Relaxed surfaces of LiTaO2 (P63/mmc)

Miller indices refer to the conventional cell with roughly a = 2.9 Å, c = 10.6 Å. A slab's termination, or an adsorbate's site, needn't be the most stable one. Unless it was free, the lattice is the bulk crystal's, which may come from another functional.

A (0001) slab (4 Li, 8 O and 4 Ta atoms), relaxed in RPBE:
16
Lattice="2.9305 0 0 0 5.0757 0 0 0 25.6356" pbc="T T F"
Li 0 5.043 7.876
O 1.465 0.811 8.752
O 0 3.412 8.828
Ta 0 1.706 10.107
Ta 1.465 4.221 10.158
O 1.465 0.86 11.472
O 0 3.373 11.497
Li 0 0.017 12.822
Li 1.465 2.521 12.813
O 1.465 4.241 14.139
O 0 1.677 14.164
Ta 1.465 0.832 15.529
Ta 0 3.393 15.478
O 1.465 4.201 16.807
O 0 1.727 16.884
Li 1.465 2.571 17.76

A (0001) slab with H added as an adsorbate (1 H, 8 Li, 16 O and 8 Ta atoms, net moment 0.8 μB), relaxed in RPBE with the first 22 atoms held:
33
Lattice="2.9305 5.0757 0 -2.9305 5.0757 0 0 0 25.6356" pbc="T T F"
Li 0 5.043 6.626
Li 0 10.119 6.626
O -1.465 5.887 7.502
O 1.465 5.887 7.502
O 0 3.412 7.578
O 0 8.488 7.578
Ta 0 1.706 8.857
Ta -1.465 4.221 8.908
Ta 1.465 4.221 8.908
Ta 0 6.781 8.857
O 0 3.373 10.247
O -1.465 5.936 10.222
O 1.465 5.936 10.222
O 0 8.449 10.247
Li 0 0.017 11.572
Li 0 5.093 11.572
Li -1.465 7.596 11.563
Li 1.465 7.596 11.563
O 0 1.677 12.914
O -1.465 4.241 12.889
O 1.465 4.241 12.889
O 0 6.753 12.914
Ta 0 3.391 14.219
Ta 0 8.465 14.232
Ta -1.463 5.913 14.274
Ta 1.464 5.912 14.274
O 0 1.728 15.521
O -1.461 4.192 15.494
O 1.462 4.191 15.494
O 0 6.813 15.556
Li -1.281 2.667 16.928
Li 1.276 2.672 16.93
H -0.003 2.838 18.115

A (0001) slab (8 Li, 16 O and 8 Ta atoms), relaxed in RPBE with the first 22 atoms held:
32
Lattice="2.9305 5.0757 0 -2.9305 5.0757 0 0 0 25.6356" pbc="T T F"
Li 0 5.043 6.626
Li 0 10.119 6.626
O -1.465 5.887 7.502
O 1.465 5.887 7.502
O 0 3.412 7.578
O 0 8.488 7.578
Ta 0 1.706 8.857
Ta -1.465 4.221 8.908
Ta 1.465 4.221 8.908
Ta 0 6.781 8.857
O 0 3.373 10.247
O -1.465 5.936 10.222
O 1.465 5.936 10.222
O 0 8.449 10.247
Li 0 0.017 11.572
Li 0 5.093 11.572
Li -1.465 7.596 11.563
Li 1.465 7.596 11.563
O 0 1.677 12.914
O -1.465 4.241 12.889
O 1.465 4.241 12.889
O 0 6.753 12.914
Ta 0 3.393 14.227
Ta 0 8.468 14.227
Ta -1.465 5.908 14.278
Ta 1.465 5.908 14.278
O 0 1.727 15.633
O -1.465 4.202 15.557
O 1.465 4.202 15.557
O 0 6.803 15.633
Li -1.466 2.572 16.509
Li 1.465 2.572 16.509
